Relaxed structures: Pnma Ni2Si(100) on Im-3m W(110)

3 cells of Ni2Si(100) on 11 of W(110), with [011] along [1-12]; the film is strained by +2.3% and −2.3% in the plane and +0.3% along its normal. The learned potential PET-MAD placed the film on the substrate, for up to three pairs of terminations. DFT then relaxed up to 6 Å on each side of the interface, with the rest of the substrate held and the rest of the film rigid, and the same atoms of each slab alone.

The interface (60 Ni, 30 Si and 66 W atoms), relaxed in r2SCAN+rVV10:
156
Lattice="0 7.7376 0 -10.0307 -2.5792 0 0 0 38.4" pbc="T T F"
W -9.118 -1.287 7.198
W -6.382 -1.287 7.198
W -7.294 1.292 7.198
W -4.559 1.292 7.198
W -1.823 1.292 7.198
W -8.206 3.872 7.198
W -5.47 3.872 7.198
W -2.735 3.871 7.198
W 0.001 3.871 7.198
W -3.647 6.451 7.198
W -0.911 6.451 7.198
W -10.03 -2.578 9.35
W -8.206 0.001 9.35
W -5.47 0.001 9.35
W -2.734 0.001 9.35
W -9.118 2.58 9.35
W -6.382 2.58 9.35
W -3.646 2.58 9.35
W -0.911 2.58 9.35
W -7.294 5.16 9.35
W -4.558 5.16 9.35
W -1.823 5.16 9.35
W -9.119 -1.29 11.577
W -6.383 -1.29 11.577
W -7.295 1.29 11.577
W -4.559 1.29 11.577
W -1.824 1.29 11.577
W -8.207 3.869 11.577
W -5.471 3.869 11.577
W -2.736 3.869 11.577
W 0 3.869 11.577
W -3.647 6.448 11.577
W -0.912 6.448 11.577
W -8.202 0 13.805
W -5.468 -0.005 13.812
W -2.74 -0.004 13.806
W -9.117 2.575 13.8
W -6.38 2.578 13.813
W -3.652 2.576 13.811
W -0.914 2.573 13.811
W -1.824 5.15 13.807
W -7.292 5.159 13.814
W -4.558 5.152 13.813
W -0.002 7.733 13.801
W -10.026 1.269 16.029
W -7.287 1.292 16.035
W -4.557 1.283 16.044
W -1.826 1.268 16.038
W -8.203 3.878 16.024
W -3.646 6.418 16.045
W -0.916 6.43 16.009
W -9.122 -1.286 16.051
W -6.384 -1.282 16.055
W -2.735 3.841 16.068
W -5.472 3.874 16.077
W -2.752 -0.071 18.241
W -5.421 0.019 18.244
W -9.099 2.599 18.183
W -1.76 5.108 18.246
W -0.045 7.667 18.224
W -8.204 0.067 18.287
W -3.686 2.498 18.276
W -0.882 2.504 18.276
W -6.419 2.594 18.275
W -4.524 5.142 18.3
W -7.353 5.254 18.271
Ni -9.266 -1.366 20.022
Ni -2.391 3.482 20.039
Ni -6.007 4.266 20.058
Ni -9.864 1.569 20.259
Ni -8.516 3.874 20.348
Ni -3.009 5.971 20.328
Ni -6.498 -0.157 20.372
Ni -1.772 0.57 20.464
Ni -5.22 2.054 20.6
Si -7.533 1.868 20.723
Si -0.727 6.28 20.654
Si -4.075 0.175 20.811
Si -4.133 4.051 21.233
Si -7.439 5.705 21.177
Si -0.773 2.395 21.275
Ni -5.152 6.03 21.709
Ni -8.492 0.086 21.804
Ni -1.645 4.585 21.954
Ni -3.078 2.088 22.122
Ni -9.785 -2.297 22.18
Ni -6.558 3.703 22.245
Ni -9.177 2.466 22.574
Ni -2.696 6.87 22.615
Ni -5.926 0.7 22.658
Ni -7.132 -1.465 23.356
Ni -0.422 2.887 23.438
Ni -3.756 4.599 23.393
Si -1.579 0.903 23.525
Si -4.926 2.619 23.503
Si -8.3 4.316 23.579
Si -4.873 -1.19 23.854
Si -8.19 0.487 23.94
Si -1.549 4.772 24.11
Ni -3.818 0.752 24.186
Ni -7.131 2.413 24.217
Ni -0.503 6.716 24.165
Ni -9.277 -1.467 24.72
Ni -2.599 2.826 24.736
Ni -5.912 4.575 24.72
Ni -6.234 0.173 25.143
Ni -9.547 1.927 25.138
Ni -2.942 6.252 25.139
Ni -1.705 0.619 25.829
Ni -5.048 2.338 25.829
Ni -8.392 4.058 25.829
Si -7.287 -1.713 26.02
Si -0.6 2.586 26.02
Si -3.943 4.305 26.02
Si -3.943 0.436 26.405
Si -7.287 2.156 26.405
Si -0.599 6.455 26.405
Ni -8.387 0.183 26.613
Ni -1.7 4.482 26.613
Ni -5.044 6.201 26.613
Ni -9.577 -1.904 27.209
Ni -2.89 2.395 27.209
Ni -6.233 4.114 27.209
Ni -5.968 0.637 27.573
Ni -9.312 2.356 27.573
Ni -2.625 6.655 27.573
Ni -7.136 -1.426 28.325
Ni -0.449 2.872 28.325
Ni -3.793 4.592 28.325
Si -1.565 0.891 28.376
Si -4.908 2.61 28.376
Si -8.252 4.33 28.376
Si -8.26 0.445 28.93
Ni -3.795 0.71 28.866
Ni -7.138 2.43 28.866
Si -1.573 4.744 28.93
Si -4.917 6.463 28.93
Ni -0.451 6.728 28.866
Ni -9.343 -1.538 29.718
Ni -2.656 2.761 29.718
Ni -6 4.481 29.718
Ni -6.17 0.356 30.068
Ni -9.514 2.075 30.068
Ni -2.827 6.374 30.068
Ni -1.672 0.672 30.652
Ni -5.016 2.391 30.652
Ni -8.359 4.111 30.652
Si -7.248 -1.639 30.793
Si -0.561 2.659 30.793
Si -3.905 4.379 30.793
Si -3.917 0.481 31.142
Si -7.261 2.2 31.142
Si -0.573 6.499 31.142
Ni -8.378 0.231 31.242
Ni -1.691 4.53 31.242
Ni -5.035 6.25 31.242

The strained slab of Pnma Ni2Si(100) alone (60 Ni and 30 Si atoms), relaxed in r2SCAN+rVV10:
90
Lattice="0 7.7376 0 -10.0307 -2.5792 0 0 0 25.6" pbc="T T F"
Ni -9.381 -1.685 7.172
Ni -2.693 2.615 7.17
Ni -6.037 4.334 7.17
Ni -6.088 0.355 7.441
Ni -9.432 2.076 7.444
Ni -2.743 6.372 7.444
Si -7.184 -1.592 7.878
Si -0.497 2.707 7.88
Si -3.841 4.425 7.883
Si -3.834 0.542 7.977
Si -7.178 2.262 7.981
Si -0.491 6.559 7.998
Ni -1.597 0.729 8.276
Ni -4.94 2.446 8.274
Ni -8.281 4.168 8.276
Ni -8.314 0.251 8.609
Ni -1.628 4.548 8.613
Ni -4.97 6.27 8.61
Ni -9.518 -1.868 9.52
Ni -2.83 2.433 9.519
Ni -6.17 4.151 9.519
Ni -5.896 0.801 9.842
Ni -9.24 2.522 9.843
Ni -2.547 6.817 9.843
Ni -7.078 -1.367 10.269
Ni -0.39 2.932 10.272
Ni -3.734 4.652 10.274
Si -1.492 0.97 10.667
Si -4.835 2.688 10.666
Si -8.177 4.408 10.667
Si -4.826 -1.147 10.857
Si -8.168 0.573 10.856
Si -1.482 4.87 10.861
Ni -3.732 0.794 11.312
Ni -7.075 2.514 11.312
Ni -0.387 6.813 11.313
Ni -9.191 -1.306 11.873
Ni -2.505 2.991 11.873
Ni -5.848 4.712 11.873
Ni -6.24 0.19 12.233
Ni -9.583 1.909 12.234
Ni -2.898 6.209 12.234
Ni -1.676 0.651 12.945
Ni -5.02 2.371 12.945
Ni -8.363 4.09 12.945
Si -7.258 -1.681 13.137
Si -0.571 2.618 13.137
Si -3.915 4.337 13.137
Si -3.915 0.469 13.521
Si -7.258 2.188 13.521
Si -0.571 6.487 13.521
Ni -8.359 0.215 13.729
Ni -1.672 4.514 13.729
Ni -5.015 6.233 13.729
Ni -9.548 -1.871 14.325
Ni -2.861 2.427 14.325
Ni -6.205 4.147 14.325
Ni -5.94 0.669 14.69
Ni -9.283 2.388 14.69
Ni -2.596 6.687 14.69
Ni -7.108 -1.394 15.441
Ni -0.421 2.905 15.441
Ni -3.764 4.624 15.441
Si -1.536 0.923 15.493
Si -4.88 2.643 15.493
Si -8.224 4.362 15.493
Si -4.888 -1.242 16.046
Si -8.232 0.477 16.046
Ni -3.766 0.743 15.983
Ni -7.11 2.462 15.983
Si -1.545 4.776 16.046
Ni -0.423 6.761 15.983
Ni -9.315 -1.505 16.834
Ni -2.628 2.794 16.834
Ni -5.971 4.513 16.834
Ni -6.142 0.388 17.185
Ni -9.485 2.108 17.185
Ni -2.798 6.406 17.185
Ni -1.643 0.704 17.769
Ni -4.987 2.424 17.769
Ni -8.331 4.143 17.769
Si -7.22 -1.607 17.91
Si -0.533 2.692 17.91
Si -3.876 4.411 17.91
Si -3.889 0.513 18.258
Si -7.232 2.233 18.258
Si -0.545 6.531 18.258
Ni -8.35 0.264 18.359
Ni -1.663 4.562 18.359
Ni -5.006 6.282 18.359

The interface (60 Ni, 30 Si and 66 W atoms), relaxed in r2SCAN+rVV10:
156
Lattice="0 7.7376 0 -10.0307 -2.5792 0 0 0 38.4" pbc="T T F"
W -9.118 -1.287 7.154
W -6.382 -1.287 7.154
W -7.294 1.292 7.154
W -4.559 1.292 7.154
W -1.823 1.292 7.154
W -8.206 3.872 7.154
W -5.47 3.872 7.154
W -2.735 3.871 7.154
W 0.001 3.871 7.154
W -3.647 6.451 7.154
W -0.911 6.451 7.154
W -10.03 -2.578 9.305
W -8.206 0.001 9.305
W -5.47 0.001 9.305
W -2.734 0.001 9.305
W -9.118 2.58 9.305
W -6.382 2.58 9.305
W -3.646 2.58 9.305
W -0.911 2.58 9.305
W -7.294 5.16 9.305
W -4.558 5.16 9.305
W -1.823 5.16 9.305
W -9.119 -1.29 11.533
W -6.383 -1.29 11.533
W -7.295 1.29 11.533
W -4.559 1.29 11.533
W -1.824 1.29 11.533
W -8.207 3.869 11.533
W -5.471 3.869 11.533
W -2.736 3.869 11.533
W 0 3.869 11.533
W -3.647 6.448 11.533
W -0.912 6.448 11.533
W -8.194 -0.009 13.759
W -5.463 -0.012 13.762
W -2.733 -0.008 13.769
W -9.113 2.576 13.764
W -6.374 2.572 13.764
W -3.638 2.573 13.768
W -0.904 2.566 13.767
W -10.022 5.148 13.762
W -7.287 5.146 13.771
W -4.546 5.146 13.771
W -1.813 5.147 13.756
W -9.104 -1.316 15.987
W -6.371 -1.329 16.007
W -10.013 1.277 15.971
W -7.275 1.284 15.966
W -4.538 1.277 16.011
W -1.819 1.266 16.009
W -5.463 3.837 16.018
W -2.71 3.838 16.018
W -8.181 3.865 16.03
W -3.631 6.42 15.975
W -0.904 6.433 15.992
W -8.171 0.022 18.078
W -4.522 5.101 18.137
W -5.471 -0.05 18.198
W -2.787 -0.031 18.227
W -6.36 2.474 18.244
W -0.853 2.537 18.223
W -9.096 2.571 18.199
W -10.029 5.131 18.193
W -1.759 5.124 18.213
W -3.6 2.591 18.293
W -7.237 5.15 18.399
Si -9.081 -1.142 20.08
Si -1.563 6.968 20.233
Ni -6.995 -0.377 20.295
Ni -9.184 1.12 20.327
Si -4.739 1.408 20.265
Si -7.774 3.32 20.265
Ni -5.445 3.707 20.267
Ni -3.117 5.277 20.319
Si -1.671 3.48 20.4
Si -5.308 5.969 20.38
Ni -2.422 1.384 20.462
Ni -9.464 4.596 20.806
Ni -6.8 1.659 21.31
Ni -3.819 -0.427 21.449
Ni -0.733 5.21 21.454
Ni -7.112 5.258 21.639
Ni -0.319 1.953 21.845
Ni -3.534 3.407 21.791
Si -6.02 -0.442 22.501
Ni -1.439 -0.256 22.459
Ni -8.299 3.214 22.518
Si -9.276 1.228 22.644
Ni -4.814 1.459 22.65
Si -5.975 3.397 22.718
Si -2.64 5.529 22.661
Si -2.572 1.617 22.897
Si -9.281 5.149 23.048
Ni -4.864 5.354 22.983
Ni -8.172 -0.665 23.21
Ni -1.52 3.613 23.267
Ni -7.038 1.491 23.835
Ni -3.616 -0.314 23.898
Ni -0.344 5.745 23.894
Ni -4.024 3.155 24.241
Ni -7.234 4.794 24.194
Ni -0.646 1.384 24.264
Ni -6.108 -0.782 24.812
Ni -9.448 0.943 24.897
Ni -2.775 5.232 24.913
Si -5.014 1.184 25.064
Si -8.351 2.922 25.065
Si -1.667 7.201 25.084
Si -8.356 -0.957 25.471
Si -1.669 3.341 25.471
Si -5.013 5.061 25.471
Ni -2.774 1.375 25.662
Ni -6.117 3.094 25.662
Ni -9.461 4.814 25.662
Ni -3.952 -0.753 26.314
Ni -7.295 0.966 26.314
Ni -0.608 5.265 26.314
Ni -0.312 1.903 26.667
Ni -3.656 3.622 26.667
Ni -6.999 5.342 26.667
Ni -1.496 -0.238 27.315
Ni -4.839 1.482 27.315
Ni -8.183 3.201 27.315
Si -5.946 -0.481 27.582
Si -9.29 1.239 27.582
Si -2.602 5.537 27.582
Si -2.605 1.651 27.928
Si -5.948 3.371 27.928
Si -9.292 5.09 27.928
Ni -8.185 -0.667 28.179
Ni -1.498 3.632 28.179
Ni -4.842 5.351 28.179
Ni -3.655 -0.264 28.738
Ni -6.999 1.455 28.738
Ni -0.312 5.754 28.738
Ni -0.565 1.456 29.037
Ni -3.909 3.175 29.037
Ni -7.252 4.895 29.037
Ni -6.053 -0.749 29.86
Ni -9.397 0.971 29.86
Ni -2.71 5.269 29.86
Ni -2.701 1.419 30.302
Ni -6.044 3.139 30.302
Ni -9.388 4.858 30.302
Si -4.94 1.226 30.479
Si -8.284 2.946 30.479
Si -1.597 7.244 30.479
Si -8.283 -0.894 30.552
Si -1.595 3.404 30.552
Si -4.939 5.124 30.552
Ni -3.847 -0.681 31.105
Ni -7.191 1.039 31.105
Ni -0.504 5.338 31.105
Ni -0.422 1.646 31.35
Ni -3.765 3.366 31.35
Ni -7.109 5.085 31.35

The strained slab of Pnma Ni2Si(100) alone (60 Ni and 30 Si atoms), relaxed in r2SCAN+rVV10:
90
Lattice="0 7.7376 0 -10.0307 -2.5792 0 0 0 25.6" pbc="T T F"
Ni -5.941 -0.816 7.267
Ni -9.284 0.903 7.267
Si -4.805 1.168 7.301
Si -8.149 2.888 7.301
Ni -2.597 5.202 7.267
Si -1.462 7.186 7.301
Si -8.171 -0.995 7.678
Si -1.484 3.304 7.678
Si -4.828 5.023 7.678
Ni -2.588 1.324 7.756
Ni -5.932 3.044 7.755
Ni -9.276 4.763 7.756
Ni -3.746 -0.709 8.367
Ni -7.09 1.011 8.367
Ni -0.403 5.309 8.367
Ni -0.23 1.69 8.716
Ni -3.574 3.409 8.715
Ni -6.917 5.129 8.716
Si -5.845 -0.636 9.589
Si -9.188 1.084 9.59
Ni -4.742 1.338 9.572
Ni -8.085 3.058 9.572
Si -2.501 5.383 9.589
Ni -1.398 7.357 9.572
Si -2.498 1.539 10.033
Si -5.842 3.259 10.032
Si -9.185 4.978 10.033
Ni -8.062 -0.788 10.162
Ni -1.375 3.51 10.162
Ni -4.719 5.229 10.162
Ni -3.546 -0.415 10.88
Ni -6.89 1.305 10.88
Ni -0.203 5.603 10.88
Ni -0.504 1.276 11.24
Ni -3.847 2.995 11.24
Ni -7.191 4.714 11.24
Ni -5.986 -0.906 11.877
Ni -9.33 0.814 11.877
Ni -2.643 5.112 11.877
Si -4.884 1.062 12.086
Si -8.228 2.781 12.086
Si -1.541 7.08 12.086
Si -8.228 -1.08 12.481
Si -1.541 3.218 12.481
Si -4.885 4.938 12.481
Ni -2.646 1.252 12.671
Ni -5.989 2.972 12.671
Ni -9.333 4.691 12.671
Ni -3.824 -0.876 13.324
Ni -7.167 0.843 13.324
Ni -0.48 5.142 13.324
Ni -0.184 1.78 13.677
Ni -3.528 3.499 13.677
Ni -6.871 5.219 13.677
Ni -4.711 1.359 14.324
Ni -8.055 3.078 14.324
Ni -1.368 7.377 14.324
Si -5.818 -0.604 14.592
Si -9.162 1.116 14.592
Si -2.474 5.414 14.592
Si -2.477 1.529 14.938
Si -5.82 3.248 14.938
Si -9.164 4.968 14.938
Ni -8.057 -0.789 15.188
Ni -1.37 3.509 15.188
Ni -4.714 5.229 15.188
Ni -3.528 -0.387 15.748
Ni -6.871 1.333 15.748
Ni -0.184 5.631 15.748
Ni -0.437 1.333 16.046
Ni -3.781 3.052 16.046
Ni -7.124 4.772 16.046
Ni -5.925 -0.872 16.87
Ni -9.269 0.848 16.87
Ni -2.582 5.146 16.87
Ni -2.573 1.297 17.311
Ni -5.916 3.016 17.311
Ni -9.26 4.736 17.311
Si -4.812 1.103 17.489
Si -8.156 2.823 17.489
Si -1.469 7.121 17.489
Si -8.155 -1.017 17.561
Si -1.467 3.281 17.561
Si -4.811 5.001 17.561
Ni -3.719 -0.803 18.114
Ni -7.063 0.916 18.114
Ni -0.376 5.215 18.114
Ni -0.293 1.523 18.36
Ni -3.637 3.243 18.36
Ni -6.981 4.962 18.36

The interface (60 Ni, 30 Si and 66 W atoms), relaxed in r2SCAN+rVV10:
156
Lattice="0 7.7376 0 -10.0307 -2.5792 0 0 0 38.4" pbc="T T F"
W -9.118 -1.287 7.097
W -6.382 -1.287 7.097
W -7.294 1.292 7.097
W -4.559 1.292 7.097
W -1.823 1.292 7.097
W -8.206 3.872 7.097
W -5.47 3.872 7.097
W -2.735 3.871 7.097
W 0.001 3.871 7.097
W -3.647 6.451 7.097
W -0.911 6.451 7.097
W -10.03 -2.578 9.248
W -8.206 0.001 9.248
W -5.47 0.001 9.248
W -2.734 0.001 9.248
W -9.118 2.58 9.248
W -6.382 2.58 9.248
W -3.646 2.58 9.248
W -0.911 2.58 9.248
W -7.294 5.16 9.248
W -4.558 5.16 9.248
W -1.823 5.16 9.248
W -9.119 -1.29 11.476
W -6.383 -1.29 11.476
W -7.295 1.29 11.476
W -4.559 1.29 11.476
W -1.824 1.29 11.476
W -8.207 3.869 11.476
W -5.471 3.869 11.476
W -2.736 3.869 11.476
W 0 3.869 11.476
W -3.647 6.448 11.476
W -0.912 6.448 11.476
W -8.204 0.003 13.706
W -5.471 0.002 13.708
W -2.735 -0.007 13.704
W -9.115 2.576 13.712
W -6.379 2.579 13.706
W -3.648 2.574 13.708
W -0.91 2.579 13.703
W -10.027 5.153 13.703
W -7.291 5.155 13.706
W -4.556 5.154 13.71
W -1.824 5.154 13.707
W -9.111 -1.289 15.939
W -6.374 -1.27 15.913
W -10.027 1.289 15.928
W -1.819 1.264 15.905
W -8.202 3.867 15.929
W -3.65 6.428 15.935
W -7.292 1.303 15.97
W -4.56 1.293 15.951
W -5.463 3.859 15.961
W -2.731 3.87 15.958
W -0.905 6.423 15.954
W -2.744 -0.045 18.096
W -3.563 2.527 18.144
W -0.898 2.541 18.062
W -7.252 5.237 18.052
W -0.003 7.695 18.144
W -8.2 0.049 18.197
W -5.464 0.006 18.186
W -9.143 2.567 18.191
W -6.421 2.623 18.215
W -4.586 5.147 18.185
W -1.842 5.111 18.267
Ni -1.51 1.162 20.02
Ni -8.203 4.35 19.985
Ni -4.8 2.852 20.168
Ni -0.179 3.378 20.212
Si -9.185 -1.248 20.324
Ni -6.915 -1.082 20.252
Ni -3.858 0.675 20.44
Si -6.177 0.999 20.41
Ni -3.563 5.015 20.446
Si -2.172 6.744 20.367
Si -2.467 3.094 20.628
Si -5.893 4.741 20.582
Si -9.218 2.599 20.803
Ni -6.982 2.874 21.341
Ni -0.134 7.239 21.282
Ni -4.852 -1.06 21.74
Ni -8.169 0.596 21.701
Ni -1.406 4.988 21.736
Ni -0.911 1.915 22.217
Ni -7.665 5.286 22.239
Ni -4.389 3.655 22.34
Ni -2.242 -0.299 22.58
Ni -5.521 1.364 22.623
Si -6.67 -0.552 23.05
Si -3.284 1.653 22.952
Ni -8.896 3.155 22.954
Si -9.983 1.176 23.087
Si -3.311 5.513 23.062
Si -0.011 7.665 23.444
Si -6.591 3.331 23.476
Ni -8.897 -0.755 23.726
Ni -2.228 3.539 23.677
Ni -5.554 5.315 23.746
Ni -4.275 -0.219 24.15
Ni -7.66 1.38 24.201
Ni -1.053 5.711 24.215
Ni -1.484 1.255 24.595
Ni -4.641 2.888 24.637
Ni -8.048 4.716 24.679
Ni -6.855 -0.908 25.331
Ni -0.168 3.391 25.331
Ni -3.512 5.11 25.331
Si -5.75 1.059 25.522
Si -9.094 2.778 25.522
Si -2.407 7.077 25.522
Si -9.094 -1.091 25.907
Si -2.407 3.208 25.907
Si -5.75 4.928 25.907
Ni -3.511 1.242 26.097
Ni -6.855 2.961 26.097
Ni -0.168 7.26 26.097
Ni -4.695 -0.855 26.694
Ni -8.038 0.864 26.694
Ni -1.351 5.163 26.694
Ni -1.081 1.704 27.104
Ni -4.425 3.424 27.104
Ni -7.768 5.143 27.104
Ni -2.257 -0.376 27.785
Ni -5.601 1.343 27.785
Ni -8.944 3.062 27.785
Si -6.705 -0.632 27.851
Si -0.018 3.667 27.851
Si -3.362 5.386 27.851
Ni -8.943 -0.827 28.439
Si -3.377 1.504 28.411
Si -6.721 3.223 28.411
Ni -2.256 3.471 28.439
Ni -5.6 5.191 28.439
Si -0.034 7.522 28.411
Ni -4.434 -0.449 29.105
Ni -7.777 1.27 29.105
Ni -1.09 5.569 29.105
Ni -1.368 1.282 29.606
Ni -4.711 3.001 29.606
Ni -8.055 4.72 29.606
Ni -6.858 -0.949 30.092
Ni -0.171 3.35 30.092
Ni -3.514 5.069 30.092
Si -9.111 -1.148 30.73
Si -5.801 0.973 30.714
Si -9.145 2.693 30.714
Si -2.424 3.15 30.73
Si -5.767 4.87 30.73
Si -2.458 6.992 30.714
Ni -3.549 1.2 30.773
Ni -6.893 2.919 30.773
Ni -0.206 7.218 30.773
Ni -4.718 -0.956 31.402
Ni -8.061 0.764 31.402
Ni -1.374 5.062 31.402

The strained slab of Pnma Ni2Si(100) alone (60 Ni and 30 Si atoms), relaxed in r2SCAN+rVV10:
90
Lattice="0 7.7376 0 -10.0307 -2.5792 0 0 0 25.6" pbc="T T F"
Ni -1.325 1.186 7.04
Ni -4.669 2.906 7.04
Ni -8.012 4.625 7.04
Si -9.105 -1.189 7.658
Ni -6.848 -0.952 7.732
Si -5.703 1.002 7.686
Si -9.047 2.722 7.687
Si -2.419 3.11 7.656
Ni -0.161 3.347 7.731
Si -5.762 4.829 7.657
Ni -3.504 5.066 7.732
Si -2.359 7.02 7.686
Ni -3.478 1.176 8.322
Ni -6.821 2.895 8.323
Ni -0.134 7.194 8.323
Ni -4.677 -0.883 8.873
Ni -8.021 0.837 8.873
Ni -1.333 5.135 8.873
Ni -1.034 1.717 9.37
Ni -4.377 3.436 9.37
Ni -7.721 5.155 9.371
Ni -2.214 -0.41 9.98
Ni -5.557 1.309 9.98
Ni -8.901 3.029 9.98
Si -6.679 -0.657 10.1
Si -10.023 1.063 10.1
Si -3.335 5.362 10.1
Si -3.3 1.537 10.533
Si -6.644 3.256 10.533
Si -9.988 4.975 10.534
Ni -8.892 -0.802 10.755
Ni -2.205 3.497 10.755
Ni -5.548 5.216 10.755
Ni -4.345 -0.406 11.362
Ni -7.689 1.313 11.362
Ni -1.002 5.612 11.363
Ni -1.337 1.229 11.777
Ni -4.68 2.949 11.777
Ni -8.024 4.668 11.777
Ni -6.812 -0.93 12.428
Ni -0.125 3.368 12.428
Ni -3.469 5.088 12.428
Si -5.707 1.036 12.619
Si -9.051 2.756 12.619
Si -2.364 7.054 12.619
Si -9.051 -1.113 13.004
Si -2.364 3.186 13.004
Si -5.707 4.905 13.004
Ni -3.468 1.22 13.194
Ni -6.812 2.939 13.194
Ni -0.125 7.238 13.194
Ni -4.652 -0.877 13.791
Ni -7.995 0.842 13.791
Ni -1.308 5.141 13.791
Ni -1.038 1.682 14.201
Ni -4.381 3.401 14.201
Ni -7.725 5.121 14.201
Si -6.662 -0.654 14.948
Ni -2.214 -0.399 14.881
Si -10.006 1.065 14.948
Ni -5.558 1.321 14.881
Ni -8.901 3.04 14.881
Si -3.319 5.364 14.948
Ni -8.9 -0.85 15.536
Si -3.334 1.482 15.508
Si -6.678 3.201 15.508
Ni -2.213 3.449 15.536
Si -10.021 4.92 15.508
Ni -5.556 5.169 15.536
Ni -4.391 -0.471 16.202
Ni -7.734 1.248 16.202
Ni -1.047 5.547 16.202
Ni -1.325 1.259 16.703
Ni -4.668 2.979 16.703
Ni -8.012 4.698 16.703
Ni -6.815 -0.971 17.189
Ni -0.128 3.328 17.189
Ni -3.471 5.047 17.189
Si -9.068 -1.171 17.826
Si -5.758 0.951 17.811
Si -9.102 2.671 17.811
Si -2.38 3.128 17.826
Si -5.724 4.848 17.826
Si -2.415 6.969 17.811
Ni -3.506 1.178 17.87
Ni -6.85 2.897 17.87
Ni -0.163 7.196 17.87
Ni -4.675 -0.978 18.499
Ni -8.018 0.742 18.499
Ni -1.331 5.04 18.499
